Relaxed crystal structures

Ti8C2N (C2/m), relaxed in r2SCAN:
{"group": "C2/m", "cell": {"a": 9.5, "b": 7.082, "c": 4.535, "beta": 90.68}, "sites": [["Ti", "4i", 0.1735, 0, 0.7388], ["Ti", "4i", 0.3913, 0, 0.2493], ["Ti", "8j", 0.1049, 0.2066, 0.2402], ["C", "4i", 0.3876, 0, 0.748], ["N", "2a", 0, 0, 0]]}

YbMg (Pm-3m), relaxed in r2SCAN:
{"group": "Pm-3m", "cell": {"a": 3.857}, "sites": [["Yb", "1a", 0, 0, 0], ["Mg", "1b", 0.5, 0.5, 0.5]]}
